Relaxed structures from a DFT study of interstitial F in amorphous InGaZnO4 of low density (5.24 g/cm³)

They can include metastable forms and reference structures, such as a clean host or a free molecule. Learned potentials proposed many of the starting structures, and made any amorphous part.

A periodic cell (FGa24In24O96Zn24, charge -1), relaxed in r2SCAN:
169
Lattice="13.4297 0 0 0 13.4297 0 0 0 13.4297" pbc="T T T"
In 7.798 5.181 0.041
O 4.199 2.092 0.138
Zn 4.287 5.951 0.11
O 5.385 10.134 0.226
O 7.034 1.803 0.372
O 8.716 9.696 0.434
O 12.542 2.621 0.81
O 11.38 7.906 0.774
O 10.003 1.583 0.935
Ga 9.56 11.177 1.127
O 1.935 0.087 1.272
O 1.864 2.992 1.445
O 8.526 6.441 1.471
In 9.531 8.183 1.616
O 3.525 5.286 1.709
Ga 4.774 10.924 1.691
O 5.071 12.826 1.668
O 12.441 13.202 1.69
O 8.012 3.854 1.782
In 13.234 8.108 1.777
In 0.481 1.357 2.025
Ga 6.743 2.595 2.067
Ga 3.531 3.472 2.142
O 3.089 10.703 2.247
O 8.561 12.271 2.199
In 11.106 2.874 2.318
Zn 9.293 0.545 2.431
O 10.706 10.451 2.378
O 1.679 7.725 2.575
Zn 2.857 12.619 2.619
Zn 12.374 11.554 2.777
O 5.137 2.92 2.851
Zn 8.824 5.153 2.946
O 6.181 10.686 2.879
O 0.022 9.875 2.973
In 6.649 12.756 3.047
O 7.53 1.25 3.054
O 10.746 4.727 3.061
Zn 2.048 9.506 3.304
In 2.36 5.959 3.356
O 12.074 7.302 3.422
O 8.787 8.475 3.523
O 12.724 2.281 3.616
O 0.417 4.961 3.723
O 1.704 1.512 3.893
O 10.139 1.518 3.875
O 2.917 3.907 3.938
Ga 12.087 5.554 4.021
Zn 9.691 10.204 3.98
Ga 1.115 3.258 4.279
Ga 6.625 9.765 4.356
O 3.083 12.568 4.477
O 12.156 12.636 4.479
Ga 11.774 0.996 4.64
O 6.236 8.006 4.567
O 8.02 5.518 4.674
Ga 7.974 7.337 4.743
In 12.689 8.719 4.785
Zn 8.187 1.31 4.92
Zn 4.622 3.213 4.869
O 3.407 6.536 5.034
O 2.941 9.341 5.147
O 8.124 10.656 5.112
O 6.644 13.15 5.091
Ga 2.612 0.704 5.288
Zn 4.493 8.128 5.423
O 11.032 9.849 5.394
O 6.679 2.549 5.545
Zn 3.647 11.143 5.559
O 5.497 10.47 5.713
O 4.185 1.527 5.762
O 0.376 10.201 5.794
O 11.823 5.55 5.86
O 0.555 7.513 6.014
O 0.955 3.549 6.081
In 12.23 11.535 6.242
In 7.506 4.254 6.293
O 8.689 7.926 6.316
Ga 6.852 11.655 6.252
O 11.803 1.479 6.399
Ga 1.618 9.019 6.445
Ga 5.826 1.011 6.455
O 4.77 4.378 6.593
O 8.605 0.714 6.677
In 0.322 5.476 6.705
Ga 3.591 5.792 6.679
O 1.518 0.683 6.751
In 9.498 9.838 6.893
O 9.367 3.661 7.008
Zn 10.063 1.878 7.202
Zn 10.925 4.634 7.33
O 4.564 7.348 7.342
In 0.102 2.158 7.372
O 3.088 11.604 7.437
O 10.45 11.662 7.402
O 5.871 12.761 7.429
O 7.179 5.623 7.822
O 2.134 5.674 7.789
O 7.848 10.943 7.787
O 13.125 11.837 8.045
O 12.661 4.03 8.135
In 8.884 6.905 8.085
O 5.779 1.797 8.218
O 2.092 8.88 8.19
In 8.925 12.818 8.221
Zn 4.875 3.455 8.26
Ga 4.669 11.694 8.304
In 1.508 12.71 8.298
Ga 5.975 6.889 8.386
O 10.066 8.643 8.533
Zn 1.376 7.203 8.833
O 5.287 10.051 8.839
O 10.404 0.804 8.902
Zn 11.962 13.048 8.925
O 13.012 6.655 9.038
O 0.085 0.998 9.095
O 7.367 7.978 9.088
O 10.218 5.735 9.165
In 3.765 8.725 9.411
In 7.247 10.025 9.637
Ga 5.911 0.686 9.677
In 11.375 7.705 9.711
O 4.613 12.722 9.842
O 7.545 13.236 9.755
O 4.451 4.042 9.958
O 5.127 6.988 10.048
In 12.617 4.838 10.053
O 2.453 7.259 10.444
O 1.769 12.599 10.383
Zn 3.622 5.683 10.475
Zn 10.616 1.668 10.564
F 11.543 12.093 10.607
O 11.015 3.608 10.8
O 8.776 11.019 10.75
Zn 0.616 0.767 10.921
Zn 6.92 7.238 11.002
Ga 9.806 5.079 11.1
O 3.551 10.123 11.126
Ga 3.356 12.014 11.056
O 5.783 1.522 11.298
O 11.555 9.001 11.334
Ga 8.324 12.751 11.381
O 11.383 6.254 11.456
O 6.442 9.101 11.507
Zn 10.577 10.641 11.495
O 8.384 6.202 11.588
O 12.206 1.164 11.73
O 9.275 0.871 11.822
O 0.133 4.297 11.779
In 4.897 3.329 11.903
O 1.711 1.72 12.159
O 3.216 4.795 12.236
Zn 2.002 7.593 12.295
Ga 4.682 9.201 12.294
Zn 12.21 3.051 12.412
O 9.031 3.81 12.46
Ga 12.006 7.657 12.528
O 3.791 12.842 12.614
O 7.102 12.307 12.651
In 1.666 3.671 12.943
O 5.851 4.957 12.881
O 3.82 7.721 12.897
Zn 7.196 10.359 12.943
In 5.663 0.327 13.146
Ga 8.705 2.117 13.094
O 0.341 7.685 13.122
O 10.371 11.879 13.073
Ga 2.821 0.841 13.309
In 11.427 0.209 13.371

A periodic cell (FGa24In24O96Zn24, charge -1), relaxed in HSE06:
169
Lattice="13.4297 0 0 0 13.4297 0 0 0 13.4297" pbc="T T T"
In 7.774 5.158 0.024
O 4.223 2.055 0.079
Zn 4.276 5.946 0.122
O 5.4 10.1 0.243
O 7.046 1.772 0.387
O 8.715 9.718 0.446
O 12.567 2.631 0.828
O 11.358 7.921 0.789
O 10.025 1.6 0.918
Ga 9.567 11.193 1.137
O 1.956 0.108 1.286
O 1.9 2.994 1.422
O 8.509 6.423 1.434
In 9.483 8.164 1.572
O 3.524 5.319 1.742
Ga 4.794 10.923 1.688
O 5.09 12.817 1.66
O 12.482 13.217 1.692
O 7.973 3.86 1.77
In 13.213 8.124 1.784
In 0.507 1.375 2.029
Ga 6.723 2.592 2.061
O 8.537 12.319 2.135
Ga 3.516 3.516 2.18
O 3.113 10.697 2.248
In 11.137 2.866 2.325
Zn 9.271 0.588 2.412
O 10.701 10.515 2.407
O 1.654 7.724 2.567
Zn 2.862 12.602 2.622
O 5.121 2.933 2.842
Zn 12.376 11.573 2.796
Zn 8.823 5.144 2.922
O 6.189 10.697 2.887
O 0.015 9.872 2.982
In 6.661 12.762 3.035
O 7.515 1.265 3.066
O 10.751 4.713 3.056
Zn 2.048 9.502 3.288
In 2.333 5.976 3.362
O 12.099 7.295 3.432
O 8.828 8.425 3.504
O 12.737 2.275 3.619
O 0.412 4.955 3.718
O 1.703 1.531 3.905
O 10.16 1.516 3.859
O 2.901 3.927 3.955
Ga 12.085 5.549 4.02
Zn 9.703 10.147 3.989
Ga 1.106 3.267 4.295
Ga 6.608 9.776 4.365
O 3.027 12.558 4.489
O 12.168 12.643 4.51
Ga 11.781 1 4.648
O 6.247 8.013 4.556
O 8.029 5.517 4.665
Ga 7.98 7.337 4.739
In 12.692 8.705 4.794
Zn 8.177 1.3 4.928
Zn 4.613 3.224 4.881
O 3.382 6.533 5.032
O 2.933 9.334 5.147
O 8.123 10.629 5.111
O 6.664 13.143 5.081
Ga 2.609 0.709 5.288
Zn 4.489 8.108 5.404
O 11.036 9.822 5.411
O 6.697 2.558 5.583
Zn 3.629 11.14 5.567
O 4.205 1.506 5.713
O 5.492 10.485 5.71
O 0.36 10.174 5.813
O 11.833 5.541 5.858
O 0.546 7.504 6.026
O 0.939 3.56 6.091
In 12.223 11.511 6.242
Ga 6.861 11.653 6.245
In 7.56 4.254 6.285
O 8.695 7.917 6.314
O 11.824 1.512 6.397
Ga 1.617 9.002 6.446
Ga 5.82 1.009 6.451
O 4.715 4.365 6.606
O 8.651 0.687 6.663
In 0.318 5.475 6.711
Ga 3.57 5.794 6.678
O 1.571 0.737 6.791
In 9.5 9.824 6.9
O 9.389 3.658 7.025
Zn 10.079 1.867 7.213
Zn 10.944 4.638 7.345
O 4.574 7.331 7.314
In 0.112 2.171 7.386
O 3.093 11.615 7.448
O 10.455 11.632 7.408
O 5.871 12.756 7.408
O 7.183 5.632 7.791
O 2.115 5.69 7.787
O 7.853 10.94 7.783
O 13.144 11.885 8.004
In 8.878 6.91 8.086
O 5.745 1.782 8.211
O 12.677 4.048 8.161
O 2.11 8.867 8.184
In 8.944 12.806 8.207
Zn 4.84 3.439 8.265
Ga 4.678 11.697 8.299
In 1.522 12.729 8.291
Ga 5.974 6.888 8.364
O 10.071 8.625 8.525
O 5.283 10.054 8.847
O 10.408 0.786 8.913
Zn 1.367 7.207 8.851
Zn 11.983 13.056 8.933
O 0.09 1.016 9.1
O 13.004 6.67 9.103
O 7.361 7.98 9.074
O 10.203 5.751 9.172
In 3.761 8.731 9.421
In 7.242 10.023 9.626
Ga 5.914 0.685 9.669
In 11.354 7.7 9.73
O 7.551 13.243 9.718
O 4.624 12.718 9.838
O 4.436 4.039 9.967
O 5.121 6.995 10.018
In 12.608 4.845 10.076
O 1.782 12.598 10.365
Zn 3.626 5.692 10.497
O 2.456 7.276 10.454
Zn 10.601 1.665 10.578
F 11.606 12.059 10.599
O 8.763 11.026 10.74
O 11.008 3.616 10.808
Zn 0.615 0.758 10.924
Zn 6.916 7.245 10.985
Ga 3.362 12.011 11.047
Ga 9.797 5.079 11.108
O 3.561 10.12 11.13
O 5.811 1.53 11.282
O 11.519 8.991 11.342
Ga 8.293 12.761 11.351
O 11.362 6.256 11.479
O 6.438 9.103 11.497
Zn 10.577 10.662 11.498
O 8.359 6.181 11.58
O 9.246 0.865 11.813
O 12.191 1.156 11.751
O 0.137 4.282 11.779
In 4.899 3.321 11.889
O 1.703 1.704 12.169
O 3.213 4.783 12.247
Zn 1.987 7.632 12.301
Ga 4.686 9.196 12.301
Zn 12.215 3.042 12.422
O 9.009 3.799 12.451
Ga 11.985 7.667 12.543
O 7.067 12.303 12.605
O 3.791 12.83 12.605
In 1.673 3.652 12.925
O 5.835 4.941 12.878
O 3.814 7.721 12.894
Zn 7.195 10.364 12.931
In 5.661 0.331 13.127
Ga 8.702 2.107 13.09
O 0.317 7.72 13.132
O 10.406 11.881 13.093
Ga 2.829 0.829 13.305
In 11.45 0.202 13.398
